Relaxed structures from a DFT study of the reaction Si-H* + Si(nPr)(OMe)3 → Si-Si(nPr)(OMe)2* + MeOH (ligand exchange on a hydrogen-ended surface) on Si(100)-(2×1), with one H on each dimer atom

They can include metastable forms and reference structures, such as a clean host or a free molecule. Learned potentials proposed many of the starting structures, and made any amorphous part.

A molecule (C6H16O3Si), relaxed in r2SCAN+rVV10:
26
C6H16O3Si
Si -0.497 0.448 -0.395
C 1.21 -1.104 3.139
C 1.103 -0.539 1.728
C -0.338 -0.192 1.334
H 2.242 -1.343 3.401
H 0.833 -0.388 3.873
H 0.618 -2.017 3.237
H 1.726 0.358 1.649
H 1.519 -1.257 1.014
H -0.979 -1.075 1.446
H -0.746 0.556 2.022
C -0.441 -1.968 -1.553
O 0.054 -0.641 -1.494
H -0.148 -2.541 -0.668
H -0.018 -2.451 -2.434
H -1.533 -1.985 -1.634
C -2.564 1.373 -1.818
O -2.076 0.786 -0.62
H -3.647 1.463 -1.733
H -2.134 2.367 -1.968
H -2.328 0.753 -2.688
C 1.684 1.875 -1.189
O 0.363 1.802 -0.678
H 2.417 1.734 -0.389
H 1.853 1.12 -1.96
H 1.827 2.866 -1.62

A slab (C6H40O3Si57), relaxed in r2SCAN+rVV10 with the first 32 atoms held:
106
Lattice="10.8715 0 0 0 10.8715 0 0 0 30" pbc="T T F"
H 0.806 0.806 6.005
H 6.239 0.804 6
H 1.912 1.912 6.005
H 7.35 1.914 6
H 3.524 3.524 6.005
H 8.957 3.522 6
H 4.63 4.63 6.005
H 10.068 4.632 6
H 0.804 6.239 6
H 6.242 6.242 6.005
H 7.348 7.348 6.005
H 1.914 7.35 6
H 3.522 8.957 6
H 8.959 8.959 6.005
H 4.632 10.068 6
H 10.066 10.066 6.005
Si 0 0 6.928
Si 5.436 0 6.928
Si 2.718 2.718 6.928
Si 8.154 2.718 6.928
Si 0 5.436 6.928
Si 5.436 5.436 6.928
Si 2.718 8.154 6.928
Si 8.154 8.154 6.928
Si 4.077 1.359 8.287
Si 9.513 1.359 8.287
Si 1.359 4.077 8.287
Si 6.795 4.077 8.287
Si 4.077 6.795 8.287
Si 9.513 6.795 8.287
Si 1.359 9.513 8.287
Si 6.795 9.513 8.287
Si 8.129 0.023 9.643
Si 5.458 2.694 9.642
Si 10.849 2.741 9.644
Si 8.176 5.413 9.643
Si 2.695 5.459 9.643
Si 0.023 8.131 9.643
Si 5.413 8.177 9.645
Si 2.743 10.848 9.643
Si 1.362 1.359 10.916
Si 4.077 4.076 10.917
Si 6.794 6.794 10.919
Si 9.511 9.511 10.916
Si 6.791 1.357 11.084
Si 9.512 4.077 11.083
Si 1.361 6.798 11.083
Si 4.078 9.513 11.086
Si 2.72 2.718 12.234
Si 5.436 5.432 12.234
Si 8.151 8.154 12.235
Si 0.002 10.87 12.226
Si 5.434 0 12.491
Si 8.149 2.718 12.479
Si 0.001 5.439 12.48
Si 2.72 8.154 12.487
Si 9.585 1.281 13.709
Si 4 1.438 13.733
Si 1.436 4.008 13.721
Si 6.716 4.148 13.728
Si 4.156 6.717 13.726
Si 9.439 6.871 13.723
Si 6.871 9.435 13.732
Si 1.281 9.59 13.724
Si 2.192 0.521 14.934
Si 0.494 2.221 14.927
Si 3.226 4.929 14.946
Si 7.653 5.936 14.94
Si 5.952 7.635 14.944
Si 10.365 8.661 14.943
Si 8.666 10.367 14.935
Si 4.929 3.225 14.958
H 2.535 0.166 16.339
H 0.116 2.591 16.325
H 2.844 5.309 16.339
H 8.031 5.561 16.337
H 5.582 7.982 16.342
H 10.745 8.283 16.338
H 8.297 10.761 16.319
H 5.303 2.849 16.352
H 2.93 8.314 16.884
H 4.748 10.1 17.012
H 8.727 1.606 17.769
C 2.797 8.427 17.965
O 6.729 1.136 18.058
H 7.641 2.965 18.11
H 2.037 9.198 18.118
C 4.681 10.13 18.107
H 3.992 0.084 18.326
C 7.865 1.927 18.362
H 2.404 7.484 18.351
O 7.375 9.355 18.361
H 9.397 9.832 18.42
H 4.844 8.01 18.48
C 4.112 8.808 18.633
H 8.974 8.132 18.688
Si 6.356 10.569 18.743
C 8.674 9.16 18.895
H 8.128 1.868 19.423
H 3.97 8.878 19.716
H 8.687 9.326 19.975
O 6.45 10.709 20.377
H 5.887 1.82 20.699
H 4.623 0.611 21.01
C 5.697 0.812 21.082
H 5.988 0.775 22.132

A slab (C6H40O3Si57), relaxed in r2SCAN+rVV10 with the first 32 atoms held:
106
Lattice="10.8715 0 0 0 10.8715 0 0 0 30" pbc="T T F"
H 0.806 0.806 6.005
H 6.239 0.804 6
H 1.912 1.912 6.005
H 7.35 1.914 6
H 3.524 3.524 6.005
H 8.957 3.522 6
H 4.63 4.63 6.005
H 10.068 4.632 6
H 0.804 6.239 6
H 6.242 6.242 6.005
H 7.348 7.348 6.005
H 1.914 7.35 6
H 3.522 8.957 6
H 8.959 8.959 6.005
H 4.632 10.068 6
H 10.066 10.066 6.005
Si 0 0 6.928
Si 5.436 0 6.928
Si 2.718 2.718 6.928
Si 8.154 2.718 6.928
Si 0 5.436 6.928
Si 5.436 5.436 6.928
Si 2.718 8.154 6.928
Si 8.154 8.154 6.928
Si 4.077 1.359 8.287
Si 9.513 1.359 8.287
Si 1.359 4.077 8.287
Si 6.795 4.077 8.287
Si 4.077 6.795 8.287
Si 9.513 6.795 8.287
Si 1.359 9.513 8.287
Si 6.795 9.513 8.287
Si 8.13 0.023 9.643
Si 5.458 2.694 9.642
Si 10.848 2.741 9.643
Si 8.177 5.413 9.644
Si 2.694 5.46 9.643
Si 0.023 8.131 9.643
Si 5.412 8.176 9.644
Si 2.742 10.848 9.643
Si 1.36 1.359 10.916
Si 4.077 4.077 10.915
Si 6.795 6.795 10.919
Si 9.512 9.512 10.917
Si 6.792 1.357 11.083
Si 9.512 4.078 11.084
Si 1.36 6.798 11.083
Si 4.077 9.512 11.086
Si 0.002 -0.001 12.23
Si 2.717 2.721 12.23
Si 5.436 5.433 12.232
Si 8.151 8.157 12.236
Si 8.151 2.716 12.48
Si 0 5.441 12.482
Si 2.718 8.155 12.488
Si 5.435 10.869 12.488
Si 9.584 1.279 13.714
Si 3.998 1.438 13.722
Si 1.435 4.006 13.721
Si 6.719 4.149 13.725
Si 4.155 6.716 13.724
Si 9.438 6.874 13.724
Si 6.871 9.437 13.734
Si 1.281 9.591 13.729
Si 2.197 0.525 14.934
Si 0.494 2.221 14.93
Si 4.928 3.222 14.944
Si 3.227 4.928 14.944
Si 7.652 5.939 14.941
Si 5.949 7.636 14.941
Si 10.36 8.665 14.946
Si 8.659 10.373 14.95
H 2.56 0.178 16.337
H 0.118 2.593 16.328
H 5.302 2.835 16.338
H 2.85 5.304 16.34
H 8.029 5.564 16.337
H 5.576 7.983 16.338
H 10.747 8.277 16.335
H 8.286 10.781 16.332
H 2.891 8.362 16.759
H 4.753 10.048 17.12
C 2.697 8.404 17.836
H 1.965 9.198 18.003
H 2.24 7.455 18.128
C 4.647 9.999 18.212
H 9.239 9.711 18.318
O 6.984 0.829 18.399
H 7.287 2.845 18.392
H 4.687 7.849 18.434
H 8.98 7.956 18.406
O 7.265 9.064 18.404
H 3.992 10.838 18.477
C 3.985 8.672 18.604
C 8.63 8.923 18.77
H 5.669 2.359 18.927
Si 6.332 10.301 18.92
C 6.733 2.104 18.969
H 3.773 8.672 19.678
H 8.757 8.96 19.857
H 7.062 2.136 20.01
O 6.355 10.403 20.557
H 6.283 8.353 20.954
C 6.092 9.32 21.432
H 5.052 9.343 21.769
H 6.741 9.411 22.304

A slab (C6H40O3Si57), relaxed in r2SCAN+rVV10 with the first 32 atoms held:
106
Lattice="10.8715 0 0 0 10.8715 0 0 0 30" pbc="T T F"
H 0.806 0.806 6.005
H 6.239 0.804 6
H 1.912 1.912 6.005
H 7.35 1.914 6
H 3.524 3.524 6.005
H 8.957 3.522 6
H 4.63 4.63 6.005
H 10.068 4.632 6
H 0.804 6.239 6
H 6.242 6.242 6.005
H 7.348 7.348 6.005
H 1.914 7.35 6
H 3.522 8.957 6
H 8.959 8.959 6.005
H 4.632 10.068 6
H 10.066 10.066 6.005
Si 0 0 6.928
Si 5.436 0 6.928
Si 2.718 2.718 6.928
Si 8.154 2.718 6.928
Si 0 5.436 6.928
Si 5.436 5.436 6.928
Si 2.718 8.154 6.928
Si 8.154 8.154 6.928
Si 4.077 1.359 8.287
Si 9.513 1.359 8.287
Si 1.359 4.077 8.287
Si 6.795 4.077 8.287
Si 4.077 6.795 8.287
Si 9.513 6.795 8.287
Si 1.359 9.513 8.287
Si 6.795 9.513 8.287
Si 8.131 0.025 9.643
Si 5.46 2.696 9.644
Si 10.847 2.742 9.644
Si 8.178 5.41 9.642
Si 2.695 5.46 9.644
Si 0.024 8.131 9.644
Si 5.412 8.176 9.644
Si 2.739 10.849 9.642
Si 1.357 1.359 10.917
Si 4.079 4.079 10.918
Si 6.794 6.788 10.914
Si 9.514 9.515 10.917
Si 6.798 1.363 11.084
Si 9.511 4.077 11.087
Si 1.358 6.793 11.085
Si 4.072 9.512 11.081
Si 10.869 0.004 12.237
Si 2.717 2.72 12.227
Si 5.439 5.434 12.24
Si 8.154 8.147 12.221
Si 5.434 0.001 12.473
Si 8.155 2.721 12.494
Si 10.87 5.435 12.488
Si 2.715 8.153 12.486
Si 9.59 1.285 13.737
Si 4.002 1.437 13.713
Si 1.435 3.996 13.725
Si 6.721 4.155 13.741
Si 4.154 6.721 13.728
Si 9.436 6.877 13.724
Si 6.869 9.433 13.699
Si 1.278 9.589 13.727
Si 2.221 0.504 14.937
Si 4.922 3.222 14.944
Si 3.222 4.928 14.942
Si 7.646 5.957 14.948
Si 5.943 7.659 14.942
Si 10.354 8.67 14.949
Si 8.641 10.364 14.929
Si 0.516 2.207 14.954
H 2.63 0.12 16.321
H 5.275 2.833 16.342
H 2.843 5.304 16.337
H 8.032 5.6 16.346
H 5.568 8.05 16.333
H 10.743 8.28 16.338
H 8.177 10.732 16.287
H 0.165 2.595 16.351
H 8.631 2.416 16.842
H 7.362 3.455 17.46
H 6.732 1.103 17.807
C 8.143 2.751 17.765
O 10.034 0.197 18.133
H 9.585 4.336 18.12
H 1.082 0.917 18.232
H 9.232 8.255 18.236
H 0.932 10.022 18.259
C 7.491 1.549 18.458
C 0.491 0.084 18.619
C 9.156 3.477 18.64
H 7.628 7.642 18.687
O 7.806 9.675 18.763
H 9.98 2.818 18.926
C 8.388 8.39 18.92
Si 8.645 0.191 18.989
H 6.948 1.894 19.348
H 8.688 3.84 19.56
H 0.521 0.101 19.71
H 8.738 8.23 19.945
O 9.127 0.306 20.556
H 7.469 10.335 21.499
C 8.213 0.255 21.637
H 7.69 1.21 21.752
H 8.772 0.055 22.551

A slab (C6H40O3Si57), relaxed in r2SCAN+rVV10 with the first 32 atoms held:
106
Lattice="10.8715 0 0 0 10.8715 0 0 0 30" pbc="T T F"
H 0.806 0.806 6.006
H 6.239 0.804 6
H 1.912 1.912 6.006
H 7.35 1.914 6
H 3.524 3.524 6.006
H 8.957 3.522 6
H 4.63 4.63 6.006
H 10.068 4.632 6
H 0.804 6.239 6
H 6.242 6.242 6.006
H 7.348 7.348 6.006
H 1.914 7.35 6
H 3.522 8.957 6
H 8.959 8.959 6.006
H 4.632 10.068 6
H 10.066 10.066 6.006
Si 0 0 6.928
Si 5.436 0 6.928
Si 2.718 2.718 6.928
Si 8.154 2.718 6.928
Si 0 5.436 6.928
Si 5.436 5.436 6.928
Si 2.718 8.154 6.928
Si 8.154 8.154 6.928
Si 4.077 1.359 8.287
Si 9.513 1.359 8.287
Si 1.359 4.077 8.287
Si 6.795 4.077 8.287
Si 4.077 6.795 8.287
Si 9.513 6.795 8.287
Si 1.359 9.513 8.287
Si 6.795 9.513 8.287
Si 8.129 0.024 9.644
Si 5.458 2.695 9.643
Si 10.848 2.741 9.644
Si 8.176 5.413 9.643
Si 2.695 5.459 9.644
Si 0.023 8.131 9.643
Si 5.413 8.177 9.645
Si 2.742 10.848 9.643
Si 1.362 1.36 10.916
Si 4.077 4.077 10.918
Si 6.794 6.793 10.919
Si 9.511 9.512 10.916
Si 6.791 1.358 11.084
Si 9.511 4.078 11.083
Si 1.361 6.798 11.083
Si 4.078 9.514 11.086
Si 0.002 -0.001 12.227
Si 2.719 2.718 12.235
Si 5.436 5.433 12.236
Si 8.152 8.154 12.234
Si 5.433 0.001 12.491
Si 8.148 2.718 12.481
Si 0.001 5.439 12.48
Si 2.72 8.155 12.487
Si 9.585 1.282 13.711
Si 4 1.439 13.735
Si 1.436 4.007 13.721
Si 6.716 4.147 13.73
Si 4.156 6.719 13.728
Si 9.439 6.871 13.722
Si 6.871 9.435 13.73
Si 1.281 9.59 13.725
Si 2.193 0.52 14.936
Si 0.494 2.22 14.929
Si 3.225 4.93 14.946
Si 7.654 5.937 14.94
Si 5.953 7.637 14.943
Si 10.365 8.661 14.942
Si 8.666 10.366 14.933
Si 4.926 3.226 14.959
H 2.536 0.162 16.34
H 0.116 2.593 16.327
H 2.841 5.31 16.339
H 8.032 5.565 16.338
H 5.59 7.988 16.344
H 10.744 8.282 16.337
H 8.291 10.761 16.316
H 5.295 2.85 16.354
H 3.014 8.299 16.906
H 4.779 10.12 17.025
H 7.558 3.048 17.725
H 8.751 1.741 17.838
O 6.754 1.182 17.916
C 2.871 8.414 17.985
H 2.088 9.163 18.13
C 4.703 10.172 18.119
C 7.789 2.102 18.218
H 9.36 9.968 18.217
H 3.987 0.105 18.32
H 2.506 7.462 18.376
H 4.927 8.061 18.52
O 7.371 9.441 18.502
C 4.17 8.84 18.658
Si 6.357 10.708 18.74
C 8.726 9.421 18.922
H 9.061 8.383 18.951
H 7.868 2.271 19.295
H 4.011 8.917 19.739
H 8.847 9.861 19.917
O 6.422 0.265 20.324
H 6.722 9.238 21.14
C 6.299 10.216 21.394
H 5.25 10.08 21.67
H 6.835 10.616 22.256

A slab (C5H36O2Si57), relaxed in r2SCAN+rVV10 with the first 32 atoms held:
100
Lattice="10.8715 0 0 0 10.8715 0 0 0 30" pbc="T T F"
H 0.806 0.806 6.005
H 6.239 0.804 6
H 1.912 1.912 6.005
H 7.35 1.914 6
H 3.524 3.524 6.005
H 8.957 3.522 6
H 4.63 4.63 6.005
H 10.068 4.632 6
H 0.804 6.239 6
H 6.242 6.242 6.005
H 7.348 7.348 6.005
H 1.914 7.35 6
H 3.522 8.957 6
H 8.959 8.959 6.005
H 4.632 10.068 6
H 10.066 10.066 6.005
Si 0 0 6.928
Si 5.436 0 6.928
Si 2.718 2.718 6.928
Si 8.154 2.718 6.928
Si 0 5.436 6.928
Si 5.436 5.436 6.928
Si 2.718 8.154 6.928
Si 8.154 8.154 6.928
Si 4.077 1.359 8.287
Si 9.513 1.359 8.287
Si 1.359 4.077 8.287
Si 6.795 4.077 8.287
Si 4.077 6.795 8.287
Si 9.513 6.795 8.287
Si 1.359 9.513 8.287
Si 6.795 9.513 8.287
Si 8.13 0.023 9.644
Si 5.461 2.693 9.643
Si 10.849 2.74 9.644
Si 8.177 5.411 9.642
Si 2.695 5.46 9.643
Si 0.022 8.133 9.643
Si 5.411 8.178 9.644
Si 2.742 10.848 9.643
Si 1.36 1.357 10.917
Si 4.08 4.077 10.913
Si 6.794 6.793 10.914
Si 9.513 9.515 10.92
Si 6.794 1.357 11.086
Si 9.51 4.073 11.084
Si 1.359 6.799 11.082
Si 4.077 9.515 11.087
Si 10.869 0.006 12.238
Si 2.721 2.72 12.227
Si 5.438 5.433 12.231
Si 8.15 8.153 12.229
Si 5.437 -0.001 12.492
Si 8.154 2.711 12.49
Si 10.87 5.438 12.475
Si 2.715 8.159 12.488
Si 9.58 1.273 13.736
Si 4.001 1.442 13.727
Si 1.432 4.003 13.71
Si 6.72 4.149 13.726
Si 4.154 6.719 13.717
Si 9.436 6.871 13.716
Si 6.876 9.43 13.729
Si 1.277 9.595 13.733
Si 2.203 0.525 14.94
Si 0.496 2.227 14.937
Si 4.922 3.24 14.942
Si 3.216 4.935 14.932
Si 7.652 5.938 14.935
Si 5.946 7.633 14.94
Si 10.349 8.663 14.941
Si 8.642 10.37 14.979
H 5.39 10.725 16.09
H 2.585 0.155 16.337
H 0.135 2.636 16.326
H 5.287 2.89 16.345
H 2.836 5.313 16.327
H 8.036 5.571 16.332
H 5.572 7.977 16.342
H 10.737 8.261 16.328
O 8.004 1.773 17.061
Si 8.086 0.131 17.181
C 5.393 10.727 17.188
H 0.174 10.765 17.156
H 5.087 0.85 17.526
H 4.665 9.993 17.534
O 6.662 10.38 17.714
H 7.49 3.592 17.838
C 10.75 0.087 18.195
C 7.753 2.597 18.195
H 10.752 1.176 18.299
H 9.342 9.326 18.412
C 9.338 10.422 18.433
H 6.926 2.209 18.798
H 8.645 2.672 18.824
H 1.911 10.762 18.939
H 0.974 9.265 18.982
C 0.918 10.347 19.123
H 8.984 10.698 19.435
H 0.663 10.532 20.17

A slab (C5H36O2Si57), relaxed in r2SCAN+rVV10 with the first 32 atoms held:
100
Lattice="10.8715 0 0 0 10.8715 0 0 0 30" pbc="T T F"
H 0.806 0.806 6.005
H 6.239 0.804 6
H 1.912 1.912 6.005
H 7.35 1.914 6
H 3.524 3.524 6.005
H 8.957 3.522 6
H 4.63 4.63 6.005
H 10.068 4.632 6
H 0.804 6.239 6
H 6.242 6.242 6.005
H 7.348 7.348 6.005
H 1.914 7.35 6
H 3.522 8.957 6
H 8.959 8.959 6.005
H 4.632 10.068 6
H 10.066 10.066 6.005
Si 0 0 6.928
Si 5.436 0 6.928
Si 2.718 2.718 6.928
Si 8.154 2.718 6.928
Si 0 5.436 6.928
Si 5.436 5.436 6.928
Si 2.718 8.154 6.928
Si 8.154 8.154 6.928
Si 4.077 1.359 8.287
Si 9.513 1.359 8.287
Si 1.359 4.077 8.287
Si 6.795 4.077 8.287
Si 4.077 6.795 8.287
Si 9.513 6.795 8.287
Si 1.359 9.513 8.287
Si 6.795 9.513 8.287
Si 8.13 0.023 9.644
Si 5.461 2.692 9.643
Si 10.847 2.742 9.642
Si 8.177 5.413 9.645
Si 2.694 5.46 9.642
Si 0.02 8.133 9.645
Si 5.413 8.176 9.643
Si 2.744 10.848 9.642
Si 1.359 1.359 10.911
Si 4.077 4.075 10.911
Si 6.796 6.797 10.92
Si 9.511 9.516 10.923
Si 6.796 1.357 11.088
Si 9.509 4.073 11.086
Si 1.356 6.796 11.082
Si 4.081 9.514 11.084
Si 0.004 0.006 12.232
Si 2.717 2.717 12.225
Si 5.434 5.432 12.226
Si 8.148 8.161 12.241
Si 5.439 0 12.492
Si 8.156 2.711 12.493
Si 10.867 5.436 12.48
Si 2.716 8.157 12.478
Si 9.594 1.273 13.736
Si 3.994 1.434 13.721
Si 1.431 3.997 13.714
Si 6.709 4.147 13.724
Si 4.148 6.716 13.712
Si 9.436 6.875 13.722
Si 6.875 9.444 13.746
Si 1.285 9.593 13.72
Si 2.212 0.505 14.947
Si 0.516 2.211 14.947
Si 4.911 3.226 14.939
Si 3.215 4.932 14.931
Si 7.641 5.941 14.93
Si 5.933 7.64 14.935
Si 10.368 8.665 14.936
Si 8.66 10.37 14.985
H 8.12 2.814 16.095
H 2.597 0.127 16.34
H 0.172 2.618 16.339
H 5.259 2.841 16.338
H 2.837 5.313 16.326
H 8.022 5.565 16.324
H 5.535 7.993 16.331
H 10.772 8.27 16.317
C 8.027 2.718 17.184
H 8.189 7.912 17.157
Si 8.366 0.04 17.257
H 7.31 3.462 17.533
O 7.55 1.436 17.552
H 9.005 2.924 17.63
O 9.944 0.197 17.709
H 6.43 9.576 17.912
C 8.112 8.237 18.202
C 7.469 9.624 18.259
H 6.328 7.076 18.605
H 9.144 8.293 18.563
H 7.831 6.211 18.941
C 10.328 0.507 19.042
H 0.511 0.785 19.035
C 7.344 7.187 18.993
H 7.42 9.981 19.296
H 9.745 1.343 19.444
H 10.196 10.512 19.698
H 7.267 7.47 20.045

A slab (C5H36O2Si57), relaxed in r2SCAN+rVV10 with the first 32 atoms held:
100
Lattice="10.8715 0 0 0 10.8715 0 0 0 30" pbc="T T F"
H 0.806 0.806 6.005
H 6.239 0.804 6
H 1.912 1.912 6.005
H 7.35 1.914 6
H 3.524 3.524 6.005
H 8.957 3.522 6
H 4.63 4.63 6.005
H 10.068 4.632 6
H 0.804 6.239 6
H 6.242 6.242 6.005
H 7.348 7.348 6.005
H 1.914 7.35 6
H 3.522 8.957 6
H 8.959 8.959 6.005
H 4.632 10.068 6
H 10.066 10.066 6.005
Si 0 0 6.928
Si 5.436 0 6.928
Si 2.718 2.718 6.928
Si 8.154 2.718 6.928
Si 0 5.436 6.928
Si 5.436 5.436 6.928
Si 2.718 8.154 6.928
Si 8.154 8.154 6.928
Si 4.077 1.359 8.287
Si 9.513 1.359 8.287
Si 1.359 4.077 8.287
Si 6.795 4.077 8.287
Si 4.077 6.795 8.287
Si 9.513 6.795 8.287
Si 1.359 9.513 8.287
Si 6.795 9.513 8.287
Si 8.13 0.025 9.644
Si 5.46 2.693 9.641
Si 10.848 2.741 9.645
Si 8.177 5.412 9.643
Si 2.695 5.459 9.644
Si 0.021 8.132 9.642
Si 5.412 8.176 9.645
Si 2.743 10.848 9.642
Si 1.362 1.357 10.915
Si 4.08 4.075 10.915
Si 6.794 6.792 10.918
Si 9.514 9.516 10.916
Si 6.795 1.362 11.086
Si 9.509 4.076 11.087
Si 1.355 6.797 11.082
Si 4.075 9.514 11.086
Si 0.001 0.004 12.232
Si 2.719 2.718 12.229
Si 5.441 5.426 12.234
Si 8.151 8.158 12.227
Si 5.436 0.003 12.485
Si 8.154 2.715 12.493
Si 10.868 5.439 12.483
Si 2.709 8.157 12.485
Si 9.586 1.273 13.723
Si 3.999 1.437 13.726
Si 1.432 4 13.717
Si 6.72 4.147 13.741
Si 4.146 6.713 13.708
Si 9.431 6.879 13.72
Si 6.876 9.443 13.721
Si 1.273 9.593 13.734
Si 2.206 0.516 14.945
Si 0.499 2.217 14.938
Si 4.92 3.228 14.949
Si 3.218 4.931 14.937
Si 7.64 5.955 14.937
Si 5.931 7.648 14.918
Si 10.344 8.669 14.951
Si 8.642 10.38 14.974
H 2.586 0.143 16.343
H 0.146 2.616 16.332
H 2.84 5.316 16.331
H 8.018 5.617 16.341
H 5.53 8.004 16.309
H 10.73 8.268 16.338
H 5.269 2.85 16.35
H 5.624 10.728 16.728
O 8.175 2.016 16.772
Si 7.986 0.401 17.058
H 10.812 10.701 17.339
C 6.251 -0.001 17.619
H 7.12 3.513 17.735
H 8.888 3.682 17.734
C 8.065 2.97 17.823
H 4.114 9.097 17.959
H 5.848 0.895 18.111
H 6.605 8.79 18.103
C 10.361 0.132 18.292
O 8.958 10.793 18.295
H 10.6 1.186 18.465
C 6.121 9.664 18.552
H 8.114 2.498 18.81
C 4.668 9.334 18.871
H 10.799 10.401 19.087
H 4.171 10.184 19.345
H 4.588 8.478 19.544
H 6.673 9.864 19.474

A slab (C5H36O2Si57), relaxed in r2SCAN+rVV10 with the first 32 atoms held:
100
Lattice="10.8715 0 0 0 10.8715 0 0 0 30" pbc="T T F"
H 0.806 0.806 6.006
H 6.239 0.804 6
H 1.912 1.912 6.006
H 7.35 1.914 6
H 3.524 3.524 6.006
H 8.957 3.522 6
H 4.63 4.63 6.006
H 10.068 4.632 6
H 0.804 6.239 6
H 6.242 6.242 6.006
H 7.348 7.348 6.006
H 1.914 7.35 6
H 3.522 8.957 6
H 8.959 8.959 6.006
H 4.632 10.068 6
H 10.066 10.066 6.006
Si 0 0 6.928
Si 5.436 0 6.928
Si 2.718 2.718 6.928
Si 8.154 2.718 6.928
Si 0 5.436 6.928
Si 5.436 5.436 6.928
Si 2.718 8.154 6.928
Si 8.154 8.154 6.928
Si 4.077 1.359 8.287
Si 9.513 1.359 8.287
Si 1.359 4.077 8.287
Si 6.795 4.077 8.287
Si 4.077 6.795 8.287
Si 9.513 6.795 8.287
Si 1.359 9.513 8.287
Si 6.795 9.513 8.287
Si 8.131 0.024 9.644
Si 5.461 2.693 9.643
Si 10.849 2.74 9.644
Si 8.177 5.411 9.643
Si 2.695 5.461 9.643
Si 0.022 8.133 9.644
Si 5.411 8.178 9.644
Si 2.742 10.849 9.644
Si 1.36 1.358 10.918
Si 4.079 4.078 10.913
Si 6.794 6.793 10.914
Si 9.513 9.516 10.921
Si 6.795 1.358 11.087
Si 9.51 4.073 11.085
Si 1.359 6.799 11.083
Si 4.077 9.515 11.087
Si 10.869 0.007 12.238
Si 2.72 2.721 12.227
Si 5.438 5.434 12.23
Si 8.15 8.153 12.229
Si 5.437 -0.001 12.492
Si 8.154 2.711 12.491
Si 10.87 5.438 12.476
Si 2.715 8.159 12.488
Si 9.581 1.272 13.737
Si 4.001 1.443 13.726
Si 1.432 4.003 13.712
Si 6.72 4.15 13.725
Si 4.153 6.719 13.718
Si 9.435 6.871 13.716
Si 6.876 9.431 13.729
Si 1.277 9.595 13.733
Si 2.204 0.526 14.94
Si 0.496 2.226 14.94
Si 4.923 3.24 14.941
Si 3.216 4.935 14.933
Si 7.651 5.939 14.935
Si 5.946 7.634 14.94
Si 10.348 8.663 14.94
Si 8.641 10.37 14.981
H 5.425 10.818 16.085
H 2.587 0.156 16.336
H 0.138 2.631 16.33
H 5.291 2.889 16.343
H 2.838 5.312 16.329
H 8.032 5.573 16.333
H 5.574 7.979 16.342
H 10.736 8.258 16.326
O 8.073 1.776 17.065
H 0.169 10.756 17.141
Si 8.1 0.134 17.186
C 5.401 10.752 17.181
H 4.685 9.98 17.463
H 5.06 0.844 17.572
O 6.665 10.408 17.718
H 8.254 3.623 17.921
C 10.764 0.032 18.193
C 7.884 2.632 18.186
H 10.791 1.116 18.349
H 6.822 2.71 18.439
H 9.331 9.29 18.373
C 9.344 10.386 18.426
H 0.958 9.15 18.879
H 1.932 10.624 18.893
H 8.43 2.275 19.064
C 0.931 10.225 19.074
H 9.002 10.636 19.438
H 0.698 10.364 20.132

A slab (C5H36O2Si57), relaxed in r2SCAN+rVV10 with the first 32 atoms held:
100
Lattice="10.8715 0 0 0 10.8715 0 0 0 30" pbc="T T F"
H 0.806 0.806 6.005
H 6.239 0.804 6
H 1.912 1.912 6.005
H 7.35 1.914 6
H 3.524 3.524 6.005
H 8.957 3.522 6
H 4.63 4.63 6.005
H 10.068 4.632 6
H 0.804 6.239 6
H 6.242 6.242 6.005
H 7.348 7.348 6.005
H 1.914 7.35 6
H 3.522 8.957 6
H 8.959 8.959 6.005
H 4.632 10.068 6
H 10.066 10.066 6.005
Si 0 0 6.928
Si 5.436 0 6.928
Si 2.718 2.718 6.928
Si 8.154 2.718 6.928
Si 0 5.436 6.928
Si 5.436 5.436 6.928
Si 2.718 8.154 6.928
Si 8.154 8.154 6.928
Si 4.077 1.359 8.287
Si 9.513 1.359 8.287
Si 1.359 4.077 8.287
Si 6.795 4.077 8.287
Si 4.077 6.795 8.287
Si 9.513 6.795 8.287
Si 1.359 9.513 8.287
Si 6.795 9.513 8.287
Si 8.13 0.023 9.644
Si 5.46 2.693 9.643
Si 10.849 2.74 9.644
Si 8.177 5.41 9.642
Si 2.695 5.46 9.643
Si 0.022 8.133 9.643
Si 5.411 8.178 9.644
Si 2.742 10.848 9.643
Si 1.36 1.358 10.918
Si 4.079 4.077 10.914
Si 6.794 6.793 10.913
Si 9.513 9.515 10.92
Si 6.795 1.357 11.086
Si 9.51 4.073 11.084
Si 1.359 6.799 11.082
Si 4.076 9.515 11.087
Si 10.869 0.006 12.238
Si 2.72 2.72 12.228
Si 5.438 5.433 12.231
Si 8.15 8.153 12.228
Si 5.437 -0.001 12.491
Si 8.154 2.711 12.49
Si -0.001 5.437 12.476
Si 2.715 8.159 12.488
Si 9.581 1.273 13.735
Si 4.001 1.443 13.726
Si 1.432 4.003 13.713
Si 6.72 4.149 13.725
Si 4.154 6.719 13.718
Si 9.435 6.871 13.714
Si 6.876 9.43 13.728
Si 1.277 9.594 13.732
Si 2.204 0.524 14.94
Si 0.496 2.225 14.94
Si 4.923 3.24 14.942
Si 3.217 4.935 14.933
Si 7.652 5.938 14.935
Si 5.947 7.634 14.94
Si 10.348 8.662 14.938
Si 8.642 10.37 14.978
H 5.42 10.79 16.082
H 2.587 0.155 16.336
H 0.137 2.628 16.331
H 5.291 2.89 16.345
H 2.838 5.312 16.329
H 8.037 5.572 16.332
H 5.574 7.978 16.342
H 10.735 8.257 16.325
O 8.043 1.776 17.067
H 0.169 10.735 17.137
Si 8.098 0.133 17.181
C 5.401 10.747 17.179
H 5.07 0.849 17.55
H 4.679 9.987 17.48
O 6.665 10.402 17.716
H 7.566 3.602 17.851
C 10.768 0.013 18.189
C 7.818 2.603 18.204
H 10.814 1.095 18.348
H 9.313 9.293 18.39
C 9.34 10.389 18.426
H 6.993 2.227 18.818
H 8.719 2.664 18.822
H 0.934 9.112 18.866
H 1.931 10.57 18.891
C 0.924 10.186 19.067
H 8.999 10.661 19.432
H 0.691 10.322 20.126
